Relaxed structures from a DFT study of these cases:
- an O vacancy near the interface of amorphous HfO2 on amorphous InGaZn4O7
- an O vacancy with added N near the interface of amorphous HfO2 on amorphous InGaZn4O7

They can include metastable forms and reference structures, such as a clean host or a free molecule. Learned potentials proposed many of the starting structures, and made any amorphous part.

A periodic cell (Ga11Hf40In11NO156Zn44, charge +3), relaxed in HSE06:
263
Lattice="11 0 0 0 11 0 0 0 26.5684" pbc="T T T"
O 4.89 8.566 0.083
Zn 9.956 0.826 0.173
O 8.102 8.6 0.291
O 9.898 9.872 0.272
O 3.076 6.533 0.573
O 10.878 7.16 0.553
Zn 7.542 6.711 0.84
In 1.451 2.548 0.855
O 2.288 9.859 1.014
O 6.164 5.432 1.165
N 8.958 9.342 1.182
Zn 5.588 1.976 1.344
O 1.39 4.521 1.444
O 5.379 0.02 1.455
Zn 3.444 8.392 1.485
O 10.602 1.794 1.862
Zn 4.346 5.694 1.939
In 7.447 10.721 1.897
Zn 3.431 0.015 2.092
Zn 9.931 7.906 2.277
O 5.049 3.463 2.441
O 7.54 1.674 2.492
O 2.518 1.752 2.46
O 8.784 4.226 2.701
Zn 6.788 4.332 2.692
Ga 9.157 2.469 2.825
O 8.013 7.127 2.789
O 4.457 7.543 2.912
Zn 1.306 5.176 3.213
Zn 6.246 7.899 3.432
Zn 0.837 1.796 3.613
O 3.274 5.361 3.629
O 10.922 6.518 3.608
In 3.558 3.161 3.783
O 6.953 9.749 3.751
O 10.187 9.137 3.995
O 3.847 10.57 3.961
In 8.888 5.719 4.191
Zn 5.617 0.064 4.416
O 1.548 3.483 4.384
O 9.908 1.868 4.48
O 2.161 8.286 4.487
O 6.941 4.878 4.619
Ga 3.568 6.941 4.608
Zn 10.176 10.946 4.742
Ga 0.372 7.903 4.756
Zn 8.331 8.93 4.932
O 4.939 2.064 4.982
O 1.201 0.271 5.084
Ga 2.652 9.973 5.142
Zn 6.293 3.335 5.496
O 5.167 7.437 5.493
O 8.233 7.186 5.723
Zn 1.008 4.671 5.907
O 9.996 4.96 5.864
Zn 9.548 3.057 6.116
O 2.401 6.072 6.234
Zn 6.479 6.094 6.203
O 8.904 10.41 6.151
O 5.981 10.839 6.378
Ga 1.156 1.35 6.631
O 0.082 7.889 6.561
Zn 4.644 1.32 6.748
O 7.734 2.413 6.713
Zn 5.311 8.951 6.761
O 3.26 9.421 6.836
Ga 7.65 0.519 6.948
O 0.453 3.002 6.927
O 5.308 4.497 6.908
O 2.825 1.061 7.336
In 9.45 6.548 7.363
Zn 10.314 9.555 7.442
Zn 3.646 5.242 7.53
Zn 1.975 7.645 7.557
O 0.035 0.365 7.704
O 7.595 5.506 7.981
O 6.313 8.297 8.328
In 6.54 3.644 8.441
Ga 2.657 10.439 8.44
O 5.205 2.002 8.492
O 7.676 0.249 8.742
Zn 0.621 3.86 8.746
O 9.376 8.374 8.73
O 10.655 5.539 8.751
O 1.357 9.136 8.757
O 2.592 4.125 8.897
O 3.438 6.889 8.855
Zn 3.306 2.338 9.233
Ga 0.252 0.913 9.461
Zn 4.631 8.319 9.466
O 4.19 10.22 9.543
Zn 5.75 0.503 9.584
In 6.746 6.422 9.639
O 2.064 0.761 9.793
In 7.69 9.323 9.786
O 10.75 2.58 9.901
O 5.327 4.885 10.007
In 10.897 8.917 10.303
Zn 8.252 1.362 10.436
O 7.361 3.126 10.396
O 10.119 10.854 10.383
In 3.283 5.484 10.453
Ga 10.287 5.889 10.492
O 6.082 7.978 10.841
O 8.434 6.095 10.89
O 0.548 7.114 11.026
O 4.05 2.091 11.059
O 6.919 10.973 11.081
Zn 5.572 3.34 11.361
In 3.376 0.001 11.503
O 8.92 8.842 11.476
Zn 8.43 4.251 11.665
O 10.437 4.553 11.767
Zn 10.812 2.624 11.865
O 1.639 9.827 11.89
O 3.728 6.909 12.043
O 2.296 4.591 12.089
Zn 2.086 7.967 12.09
Zn 9.352 10.616 12.219
O 9.097 1.619 12.277
Zn 2.772 2.668 12.492
Ga 5.173 7.97 12.547
O 4.722 9.745 12.515
Zn 8.271 7.368 12.556
Zn 6.357 10.785 12.936
O 5.161 4.029 13.131
Zn 0.563 5.522 13.099
O 1.024 1.817 13.166
O 3.769 0.956 13.462
Zn 3.54 5.176 13.543
O 6.495 7.039 13.455
O 8.191 4.116 13.591
Zn 1.039 10.824 13.562
O 1.383 7.256 13.724
O 6.566 1.618 13.756
Ga 8.285 2.284 13.848
O 10.205 10.022 13.843
O 9.564 6.678 13.861
Zn 6.48 5.061 14.067
Zn 10.711 8.171 14.318
O 7.176 9.611 14.283
O 3.019 3.234 14.463
Hf 4.867 2.258 14.677
O 0.004 4.357 14.696
O 4.48 8.377 14.748
Zn 4.051 10.356 14.677
O 2.078 9.989 15.016
Hf 1.185 2.808 15.102
O 9.31 1.521 15.157
O 3.155 5.918 15.303
Hf 9.311 5.317 15.372
Hf 2.535 7.847 15.377
Hf 8.751 10.359 15.371
Hf 6.501 7.89 15.526
O 7.314 5.954 15.65
O 5.277 3.874 15.917
O 4.804 0.758 16.057
O 0.624 7.895 16.12
O 8.484 8.379 16.099
O 8.279 3.801 16.249
O 0.857 1.293 16.287
O 7.574 0.468 16.581
O 10.304 10.028 16.574
O 1.991 3.534 16.857
Hf 3.559 4.803 16.95
O 5.323 6.55 16.97
O 5.876 9.094 17.048
Hf 1.317 10.394 17.021
Hf 8.829 2.072 17.193
O 9.827 6.059 17.183
O 2.855 8.807 17.201
Hf 6.669 4.704 17.366
Hf 10.103 8.083 17.424
Hf 5.875 0.062 17.702
O 10.317 3.504 18.044
Hf 4.438 7.934 18.187
O 10.165 1.021 18.349
O 7.307 2.833 18.294
O 3.008 6.211 18.272
O 2.078 0.599 18.414
Hf 1.014 2.288 18.396
O 4.929 4.234 18.41
O 0.311 9.421 18.671
O 7.7 5.832 18.779
O 8.757 8.684 18.882
O 7.503 0.214 19.04
O 4.673 9.882 18.993
O 5.136 1.465 19.216
Hf 9.592 5.061 19.17
O 2.317 3.732 19.325
O 0.44 6.9 19.401
Hf 9.41 10.596 19.581
O 5.658 7.391 19.758
Hf 4.218 3.212 20.004
Hf 1.938 5.655 20.018
Hf 7.693 7.593 20.155
Hf 7.218 1.938 20.26
O 8.644 3.633 20.365
Hf 1.153 8.739 20.358
O 0.616 2.04 20.494
O 2.885 7.586 20.487
Hf 4.366 10.936 20.616
O 10.952 4.65 20.72
O 9.146 6.468 20.826
O 8.992 1.1 20.852
O 5.934 3.382 21.048
O 2.447 10.217 21.078
O 10.975 10.368 21.088
O 3.409 1.683 21.196
O 3.645 4.999 21.158
O 8.47 9.507 21.311
O 6.182 0.483 21.412
Hf 10.003 2.717 21.542
Hf 4.739 7.373 21.599
Hf 1.625 0.917 21.851
O 4.817 9.389 21.903
O 6.81 7.939 22.029
O 0.212 8.077 22.105
O 1.448 5.895 22.284
Hf 10.301 5.824 22.352
O 5.823 5.88 22.559
Hf 6.731 9.978 22.618
O 7.895 2.476 22.65
Hf 6.622 4.065 22.844
Hf 9.925 9.893 22.793
O 10.863 1.212 22.971
O 1.949 3.115 23.034
Hf 3.058 4.741 23.094
O 10.366 3.913 23.216
O 8.328 5.464 23.151
O 3.599 7.08 23.266
O 4.701 3.539 23.591
Hf 1.545 7.565 23.602
O 8.361 10.882 23.584
O 2.36 0.615 23.841
O 8.893 8.269 23.751
Hf 7.17 7.007 23.913
O 5.79 0.604 24.169
O 6.2 8.89 24.39
Hf 0.523 2.547 24.489
O 10.996 6.626 24.485
O 0.24 9.373 24.463
Hf 7.725 1.561 24.563
Hf 3.945 1.907 24.665
O 2.418 5.765 24.832
O 7.298 3.625 24.864
Zn 9.122 4.537 24.99
O 2.603 8.57 25.015
O 5.716 6.12 25.12
O 9.526 1.993 25.264
Hf 4.069 7.176 25.444
O 2.394 2.896 25.568
O 8.446 6.424 25.632
Hf 9.814 8.063 25.564
Hf 1.965 10.397 25.611
O 3.826 0.18 25.842
O 10.977 4.14 25.77
Hf 5.664 10.306 25.864
O 0.797 1.009 26.066
Zn 5.929 4.364 26.081
O 5.114 2.603 26.168
O 7.367 0.366 26.313
Hf 1.091 5.697 26.425

A periodic cell (Ga11Hf40In11NO156Zn44, charge +2, net moment 1 μB), relaxed in HSE06:
263
Lattice="11 0 0 0 11 0 0 0 26.5684" pbc="T T T"
O 4.552 8.564 0.03
Zn 9.849 0.866 0.08
O 9.961 9.807 0.086
O 0.009 7.106 0.454
O 3.033 6.424 0.563
In 1.357 2.509 0.845
O 6.841 9 0.968
O 2.1 9.935 1.032
Zn 7.395 7.11 1.075
O 6.181 5.572 1.238
Zn 5.745 1.887 1.446
Zn 3.018 8.312 1.368
N 9.665 9.576 1.382
O 1.349 4.48 1.457
O 5.25 10.99 1.543
O 10.511 1.781 1.748
In 7.816 10.62 1.87
Zn 4.4 5.863 1.973
Zn 3.324 0.047 2.097
Zn 10.181 7.807 2.199
O 5.124 3.422 2.445
O 7.554 1.58 2.484
O 2.448 1.781 2.475
Zn 5.551 9.06 2.543
O 8.768 4.208 2.679
Zn 6.784 4.404 2.704
Ga 9.137 2.457 2.791
O 8.39 7.233 2.8
O 4.233 7.741 2.828
Zn 1.396 5.186 3.22
O 3.362 5.431 3.63
O 0.053 6.518 3.637
Zn 0.851 1.836 3.691
In 3.592 3.199 3.739
O 6.94 9.906 3.704
O 3.896 10.552 3.952
O 10.196 9.133 4.07
In 8.936 5.711 4.157
Zn 5.664 0.235 4.411
O 9.94 1.871 4.428
O 1.611 3.525 4.408
Zn 8.219 8.662 4.491
O 6.969 4.885 4.611
Ga 3.585 7.058 4.567
O 2.144 8.336 4.562
Zn 10.114 10.928 4.74
Ga 0.366 7.913 4.822
O 4.929 2.096 4.99
O 1.22 0.308 5.094
Ga 2.67 10.025 5.158
Zn 6.29 3.37 5.508
O 8.208 7.16 5.711
O 4.988 7.405 5.687
O 9.983 4.941 5.846
Zn 0.98 4.663 5.934
Zn 9.52 3.044 6.096
Zn 6.444 6.15 6.101
O 8.851 10.446 6.126
O 2.293 6.056 6.309
O 5.938 10.884 6.392
O 0.041 7.889 6.622
Ga 1.143 1.327 6.664
O 7.72 2.424 6.703
Zn 4.615 1.349 6.765
Zn 5.306 8.998 6.751
Ga 7.623 0.522 6.938
O 0.393 2.963 6.931
O 5.311 4.513 6.902
O 3.252 9.522 6.861
In 9.417 6.532 7.342
Zn 10.124 9.553 7.347
O 2.812 1.141 7.403
Zn 3.648 5.28 7.489
Zn 1.924 7.606 7.599
O 0.11 0.25 7.739
O 7.599 5.504 8.004
O 6.309 8.337 8.342
In 6.539 3.667 8.437
O 5.21 2.032 8.504
Ga 2.64 10.443 8.464
O 7.675 0.269 8.745
Zn 0.61 3.856 8.739
O 9.336 8.377 8.736
O 10.632 5.534 8.75
O 2.574 4.129 8.902
O 3.463 6.873 8.868
O 1.466 9.053 8.876
Zn 3.289 2.342 9.224
Zn 4.61 8.338 9.442
Ga 0.251 0.888 9.472
Zn 5.748 0.522 9.571
In 6.729 6.444 9.62
O 4.199 10.243 9.563
O 2.054 0.75 9.832
In 7.661 9.339 9.791
O 10.735 2.559 9.889
O 5.333 4.89 10.025
In 10.864 8.889 10.238
Zn 8.249 1.366 10.43
O 7.357 3.126 10.405
In 3.288 5.473 10.442
O 10.119 10.832 10.395
Ga 10.256 5.88 10.488
O 6.056 7.98 10.842
O 8.41 6.096 10.898
O 4.037 2.103 11.061
O 0.493 7.114 11.062
O 6.903 10.988 11.084
Zn 5.564 3.341 11.354
In 3.385 0.001 11.505
O 8.887 8.845 11.479
Zn 8.41 4.253 11.662
O 10.42 4.542 11.761
Zn 10.806 2.616 11.852
O 1.664 9.837 11.935
O 2.285 4.595 12.091
O 3.712 6.898 12.066
Zn 2.064 7.969 12.073
Zn 9.362 10.603 12.216
O 9.096 1.609 12.278
Zn 2.766 2.673 12.488
Zn 8.254 7.367 12.546
Ga 5.163 7.964 12.531
O 4.718 9.742 12.551
Zn 6.361 10.784 12.934
O 5.159 4.027 13.137
Zn 0.579 5.514 13.066
O 1.017 1.825 13.171
O 3.772 0.968 13.468
Zn 3.539 5.192 13.534
O 6.479 7.042 13.461
O 8.189 4.117 13.598
Zn 1.047 10.827 13.562
O 1.386 7.248 13.726
O 6.566 1.616 13.765
Ga 8.284 2.282 13.839
O 9.545 6.688 13.862
O 10.207 10.026 13.852
Zn 6.472 5.063 14.072
Zn 10.714 8.169 14.291
O 7.164 9.616 14.295
O 3.017 3.243 14.463
Hf 4.866 2.264 14.676
O 0.009 4.362 14.685
Zn 4.061 10.357 14.665
O 4.479 8.377 14.782
O 2.09 9.999 15.026
Hf 1.185 2.813 15.096
O 9.3 1.526 15.158
Hf 9.307 5.311 15.348
O 3.16 5.92 15.314
Hf 2.541 7.848 15.374
Hf 8.745 10.37 15.367
Hf 6.497 7.894 15.525
O 7.311 5.957 15.65
O 5.278 3.877 15.926
O 4.808 0.765 16.064
O 0.623 7.938 16.108
O 8.474 8.387 16.1
O 0.847 1.3 16.291
O 8.277 3.806 16.257
O 7.576 0.47 16.596
O 10.28 10.047 16.588
O 2 3.531 16.857
Hf 3.57 4.801 16.954
O 5.332 6.543 16.991
Hf 1.307 10.38 17.002
O 5.879 9.092 17.06
Hf 8.825 2.082 17.196
O 9.837 6.055 17.154
O 2.858 8.783 17.215
Hf 6.683 4.713 17.379
Hf 10.09 8.076 17.401
Hf 5.875 0.061 17.702
O 10.327 3.51 18.044
Hf 4.446 7.928 18.197
O 7.307 2.825 18.305
O 3.02 6.198 18.292
O 2.072 0.578 18.401
O 10.153 1.029 18.357
Hf 1.022 2.277 18.377
O 4.942 4.231 18.42
O 0.321 9.386 18.633
O 7.726 5.827 18.78
O 8.778 8.65 18.898
O 4.671 9.878 18.999
O 7.488 0.202 19.058
O 5.154 1.457 19.233
Hf 9.62 5.076 19.163
O 2.33 3.713 19.329
O 0.413 6.848 19.376
Hf 9.394 10.584 19.555
O 5.682 7.41 19.788
Hf 4.238 3.203 20.003
Hf 1.933 5.626 20.027
Hf 7.707 7.612 20.22
Hf 7.221 1.936 20.286
Hf 1.159 8.718 20.316
O 8.667 3.608 20.353
O 0.631 2.012 20.467
O 2.88 7.556 20.508
Hf 4.386 10.922 20.629
O 10.968 4.638 20.715
O 8.986 1.064 20.873
O 9.095 6.409 20.901
O 10.971 10.338 21.019
O 5.936 3.381 21.078
O 2.458 10.184 21.08
O 3.414 1.66 21.174
O 3.658 4.982 21.169
O 8.426 9.484 21.283
O 6.181 0.483 21.46
Hf 10.025 2.69 21.505
Hf 4.757 7.342 21.621
Hf 1.639 0.889 21.821
O 4.825 9.376 21.918
O 0.215 8.039 22.028
O 6.804 7.926 22.11
O 1.469 5.855 22.28
Hf 10.302 5.791 22.386
O 5.828 5.857 22.582
O 7.876 2.492 22.666
Hf 9.922 9.9 22.734
Hf 6.702 9.966 22.678
O 10.867 1.14 22.92
O 1.906 3.06 22.942
Hf 6.581 4.053 22.916
Hf 3.034 4.624 23.077
O 10.394 3.859 23.169
O 3.608 7.2 23.297
O 8.382 5.455 23.387
Hf 1.562 7.571 23.515
O 4.69 3.456 23.612
O 8.366 10.864 23.579
O 8.969 8.247 23.687
O 2.326 0.647 23.854
Hf 7.204 7.046 24.026
O 5.83 0.545 24.262
O 0.281 9.403 24.298
Hf 0.615 2.402 24.444
O 0.025 6.578 24.409
O 6.244 8.884 24.484
Hf 7.677 1.508 24.568
Hf 4.056 1.833 24.808
Zn 9.21 4.125 24.846
O 2.48 5.651 24.782
O 7.269 3.58 24.926
O 9.546 2.028 25.124
O 5.712 6.08 25.152
O 2.359 8.396 25.172
Hf 4.019 7.096 25.414
Hf 9.96 8.024 25.472
O 2.437 2.81 25.587
Hf 1.959 10.36 25.582
O 0.053 4.031 25.716
O 3.838 0.063 25.839
O 8.29 7.029 25.862
O 0.747 0.946 26.027
Hf 5.729 10.153 26.089
Zn 5.987 4.384 26.218
O 5.194 2.569 26.265
O 7.526 0.417 26.368
Hf 1.154 5.596 26.384

A periodic cell (Ga11Hf40In11NO156Zn44, charge +1), relaxed in HSE06:
263
Lattice="11 0 0 0 11 0 0 0 26.5684" pbc="T T T"
O 4.463 8.585 0.064
O 10.914 6.968 0.472
O 3.036 6.433 0.589
In 1.54 2.593 0.847
O 6.853 8.975 0.888
Zn 7.399 7.104 1.088
N 9.943 9.637 1.236
O 2.021 10.043 1.181
O 6.211 5.554 1.279
Zn 5.955 1.796 1.401
Zn 2.974 8.365 1.386
O 1.392 4.527 1.466
Zn 0.28 10.967 1.501
O 5.237 10.964 1.505
In 8.059 10.546 1.604
Zn 4.468 6.02 1.955
Zn 3.425 0.126 2.146
O 10.934 1.789 2.127
Zn 10.2 7.867 2.137
O 7.821 1.489 2.314
O 2.657 1.885 2.471
O 5.384 3.271 2.504
Zn 5.624 9.146 2.494
O 8.899 4.172 2.707
Zn 6.921 4.386 2.702
Ga 9.293 2.418 2.829
O 8.447 7.247 2.786
O 4.263 7.845 2.83
Zn 1.502 5.243 3.22
O 3.492 5.477 3.605
O 0.132 6.575 3.631
O 7.07 9.977 3.585
In 3.772 3.259 3.721
Zn 1.012 1.955 3.795
O 10.255 9.235 4.046
O 3.989 10.616 4
In 9.039 5.736 4.144
Zn 5.798 0.244 4.398
O 1.778 3.613 4.444
Zn 8.261 8.696 4.422
O 9.941 1.926 4.561
O 7.075 4.911 4.619
Ga 3.647 7.111 4.576
O 2.202 8.402 4.564
Zn 10.123 0.003 4.798
Ga 0.412 7.993 4.794
O 5.037 2.121 5.023
O 1.305 0.374 5.104
Ga 2.748 10.079 5.179
Zn 6.377 3.409 5.523
O 8.282 7.215 5.681
O 5.068 7.454 5.678
Zn 1.062 4.729 5.94
O 10.063 5.001 5.863
Zn 9.57 3.112 6.143
Zn 6.522 6.189 6.082
O 8.89 10.473 6.182
O 2.39 6.129 6.282
O 6.009 10.906 6.391
O 0.1 7.946 6.6
Ga 1.205 1.384 6.679
Zn 4.678 1.367 6.767
O 7.768 2.478 6.778
Zn 5.373 9.033 6.761
O 0.48 3.029 6.935
O 5.369 4.563 6.904
O 3.305 9.551 6.885
Ga 7.673 0.566 6.98
In 9.467 6.597 7.336
O 2.87 1.172 7.428
Zn 10.188 9.586 7.375
Zn 3.711 5.334 7.498
Zn 1.985 7.674 7.576
O 0.153 0.304 7.729
O 7.644 5.559 8.005
In 6.586 3.701 8.441
O 6.347 8.38 8.368
O 5.25 2.065 8.509
Ga 2.67 10.486 8.48
Zn 0.652 3.915 8.742
O 10.676 5.592 8.746
O 7.688 0.304 8.783
O 9.396 8.413 8.761
O 2.618 4.175 8.908
O 3.5 6.918 8.87
O 1.486 9.104 8.864
Zn 3.33 2.382 9.221
Ga 0.259 0.936 9.463
Zn 4.637 8.384 9.466
Zn 5.734 0.573 9.631
In 6.747 6.491 9.617
O 4.199 10.277 9.607
O 2.057 0.791 9.85
O 10.71 2.608 9.827
In 7.706 9.377 9.807
O 5.359 4.931 10.043
In 10.939 8.954 10.29
O 7.366 3.155 10.418
O 10.128 10.882 10.393
Zn 8.241 1.384 10.45
In 3.311 5.528 10.457
Ga 10.271 5.944 10.475
O 8.426 6.144 10.893
O 6.058 8.009 10.864
O 6.895 0.001 11.108
O 4.081 2.105 11.05
O 0.512 7.148 11.083
Zn 5.569 3.374 11.366
O 8.919 8.889 11.496
In 3.328 10.995 11.536
Zn 8.422 4.296 11.644
O 10.419 4.575 11.723
Zn 10.77 2.648 11.782
O 1.596 9.826 11.951
O 2.298 4.613 12.076
O 3.703 6.918 12.086
Zn 2.052 7.975 12.168
Zn 9.421 10.638 12.239
O 9.083 1.621 12.29
Zn 2.753 2.686 12.408
Zn 8.281 7.41 12.552
Ga 5.162 7.961 12.559
O 4.692 9.741 12.598
Zn 6.355 10.787 12.945
O 1.019 1.844 12.994
Zn 0.565 5.465 13.072
O 5.139 4.024 13.172
O 6.519 7.048 13.436
O 3.715 0.952 13.461
O 8.175 4.118 13.57
Zn 3.486 5.133 13.608
Zn 1.039 10.875 13.697
O 6.533 1.625 13.781
Ga 8.254 2.285 13.847
O 1.38 7.143 13.779
O 9.531 6.68 13.885
O 10.189 9.998 13.887
Zn 6.476 5.101 13.981
Zn 10.73 8.143 14.31
O 7.127 9.604 14.306
O 2.955 3.216 14.416
O 10.931 4.285 14.643
Zn 4.062 10.275 14.617
Hf 4.804 2.235 14.677
O 4.491 8.232 14.765
O 2.167 9.759 14.921
Hf 1.131 2.705 14.983
O 9.271 1.532 15.174
Hf 9.268 5.27 15.331
O 3.096 5.776 15.425
Hf 2.559 7.732 15.423
Hf 8.709 10.343 15.373
Hf 6.474 7.855 15.544
O 7.252 5.91 15.618
O 0.948 0.897 15.664
O 4.76 0.696 16.03
O 5.115 3.779 16.027
O 0.617 7.983 16.142
O 8.444 8.358 16.107
O 8.185 3.783 16.238
O 7.511 0.468 16.563
O 10.206 10.019 16.635
O 1.841 3.303 16.813
Hf 1.272 10.274 16.869
O 5.365 6.559 17.027
Hf 3.396 4.62 17.071
O 9.805 6.03 17.125
O 5.847 9.085 17.064
Hf 8.719 2.078 17.198
O 2.854 8.74 17.219
Hf 6.59 4.721 17.364
Hf 10.06 8.041 17.429
Hf 5.817 0.046 17.682
O 10.252 3.507 18.028
O 1.918 0.636 18.169
Hf 4.43 7.899 18.215
O 10.124 1.041 18.294
O 7.226 2.834 18.314
O 2.973 6.177 18.296
Hf 0.9 2.287 18.491
O 4.881 4.254 18.479
O 0.293 9.383 18.635
O 7.678 5.812 18.757
O 8.739 8.64 18.903
O 7.465 0.222 19.017
O 4.616 9.876 18.992
O 5.092 1.45 19.227
O 2.317 3.751 19.215
Hf 9.559 5.075 19.16
O 0.355 6.832 19.325
Hf 9.364 10.579 19.522
O 5.627 7.404 19.835
Hf 4.202 3.199 20.044
Hf 1.874 5.631 20.05
Hf 7.657 7.625 20.246
Hf 7.185 1.934 20.282
O 8.637 3.596 20.341
Hf 1.107 8.714 20.316
O 0.573 2.012 20.501
O 2.826 7.523 20.539
Hf 4.338 10.931 20.616
O 10.94 4.647 20.706
O 8.956 1.058 20.84
O 9.028 6.393 20.892
O 2.4 10.196 21.038
O 10.914 10.321 21.014
O 5.906 3.385 21.081
O 3.329 1.655 21.167
O 3.546 4.876 21.226
O 8.357 9.479 21.262
O 6.14 0.496 21.445
Hf 9.939 2.695 21.57
Hf 4.695 7.355 21.675
Hf 1.559 0.87 21.875
O 4.794 9.396 21.882
O 0.143 7.953 21.972
O 6.749 7.915 22.138
O 1.452 5.842 22.304
Hf 10.264 5.815 22.387
O 7.865 2.511 22.652
O 5.699 5.851 22.659
Hf 9.856 9.885 22.724
Hf 6.629 9.986 22.697
O 10.757 1.107 22.932
O 1.732 2.937 22.918
Hf 6.525 4.027 22.942
Hf 2.88 4.462 23.116
O 10.331 3.905 23.176
O 8.285 5.447 23.37
O 3.564 7.512 23.37
Hf 1.523 7.602 23.525
O 4.611 3.386 23.584
O 8.308 10.849 23.579
O 8.928 8.232 23.7
O 2.196 0.598 23.886
Hf 7.13 7.024 24.045
O 0.413 9.421 24.045
O 5.755 0.532 24.228
O 10.994 6.547 24.38
O 6.157 8.859 24.483
Hf 0.492 2.312 24.552
Hf 7.739 1.478 24.651
O 2.508 5.667 24.738
Hf 4.065 1.786 24.844
O 7.19 3.55 24.935
Zn 9.17 4.108 24.851
O 9.526 2.079 25.123
O 5.649 6.081 25.217
Hf 3.973 7.135 25.414
O 2.114 8.277 25.385
O 2.426 2.855 25.496
Hf 9.899 7.907 25.483
Hf 1.8 10.331 25.514
O 0.071 4.038 25.724
O 3.72 10.992 25.807
O 8.233 6.935 25.862
Hf 5.646 10.151 26.06
O 0.792 0.96 26.211
O 7.314 0.411 26.333
O 5.122 2.551 26.311
Zn 5.938 4.37 26.255
Hf 1.169 5.607 26.366
O 10.258 9.665 26.367
